Relaxed point defects in Hg3CdTe4 (P-43m)

Each is one defect in a periodic cell, named by the atoms that it adds and removes. Nearby atoms may have rearranged, and its site needn't be the most stable one. Unless it was free, the lattice is the bulk crystal's, which may come from another functional.

One interstitial Cd atom (Cd13Hg36Te48, charge +2), relaxed in r2SCAN+rVV10:
97
Lattice="6.5247 13.0494 6.5247 6.5247 6.5247 -13.0494 -6.5247 13.0494 -6.5247" pbc="T T T"
Te 1.597 21.264 -17.913
Hg -0.033 16.315 -16.265
Hg 3.257 19.602 -16.184
Te 4.875 14.667 -14.654
Te 1.619 17.931 -14.652
Te 4.881 27.729 -14.603
Hg 3.286 16.34 -13.016
Cd 0.012 19.569 -13.021
Cd 6.507 19.559 -13.016
Hg 3.279 22.804 -12.986
Cd 6.541 26.08 -13.023
Te 4.884 11.44 -11.465
Te 1.657 14.643 -11.439
Te -1.68 17.973 -11.425
Te 4.891 17.953 -11.386
Te 1.624 21.191 -11.398
Te 8.138 21.205 -11.416
Te 4.895 24.474 -11.401
Te 8.124 27.73 -11.374
Hg 0.26 16.575 -10.018
Hg 3.32 13.077 -9.768
Hg 6.537 16.321 -9.785
Hg 3.28 19.609 -9.755
Hg 0.017 22.834 -9.769
Hg 6.532 22.85 -9.777
Hg 3.258 26.11 -9.796
Hg 0.036 9.802 -9.748
Hg 9.738 19.608 -9.744
Hg 6.326 10.02 -9.563
Te 1.682 11.426 -8.157
Te -1.552 14.741 -8.189
Te 1.637 24.479 -8.159
Te 4.893 8.113 -8.14
Te 8.231 11.432 -8.13
Te 4.948 14.671 -8.141
Te 1.681 17.965 -8.094
Te 8.14 17.952 -8.144
Te 4.916 21.219 -8.141
Te 11.408 21.216 -8.139
Te 8.156 24.482 -8.147
Te 4.887 27.713 -8.136
Hg 3.277 22.874 -6.562
Hg 3.321 9.813 -6.516
Cd 6.568 13.034 -6.516
Cd -3.25 13.068 -6.549
Cd 0.102 13.053 -6.514
Hg 3.328 16.279 -6.509
Hg 9.744 16.353 -6.492
Hg -3.218 16.477 -6.517
Cd 0.009 19.598 -6.513
Cd 6.512 19.571 -6.518
Cd 12.978 19.565 -6.51
Hg 9.743 22.824 -6.517
Cd 6.51 26.087 -6.526
Te 1.66 8.144 -4.939
Te 4.935 11.42 -4.884
Te 1.653 14.703 -4.873
Te 8.149 14.685 -4.884
Te 4.905 17.948 -4.882
Te 11.409 17.938 -4.864
Te 1.691 21.196 -4.91
Te 8.132 21.205 -4.892
Te 4.921 24.446 -4.886
Te -1.58 11.389 -4.843
Te -1.585 17.988 -4.838
Hg -0.216 22.61 -3.474
Hg 3.277 26.131 -3.392
Hg 3.328 13.078 -3.287
Hg 6.533 16.316 -3.25
Hg 9.754 19.584 -3.279
Hg -0.022 3.277 -3.224
Hg 3.286 6.595 -3.22
Hg 0.044 16.334 -3.225
Hg 3.278 19.553 -3.234
Hg 0.219 9.6 -3.058
Te 1.585 24.433 -1.679
Te 1.628 4.928 -1.644
Te 4.913 8.185 -1.594
Te 1.663 11.483 -1.62
Te -1.596 14.701 -1.601
Te 4.919 14.679 -1.612
Te 1.658 17.95 -1.592
Te 8.158 17.953 -1.623
Te 4.921 21.198 -1.628
Cd 0.035 6.556 0.016
Hg 3.275 9.84 0.01
Cd 6.55 13.038 -0.005
Hg 3.279 16.279 0.024
Hg 9.779 16.298 -0.022
Cd 6.517 19.548 0.011
Hg 3.249 22.722 0.013
Te 1.645 8.188 1.624
Te 4.877 11.483 1.649
Te 8.12 14.716 1.628
Te 4.895 17.94 1.64
Hg 3.265 6.593 3.26
Hg 3.267 19.559 3.257
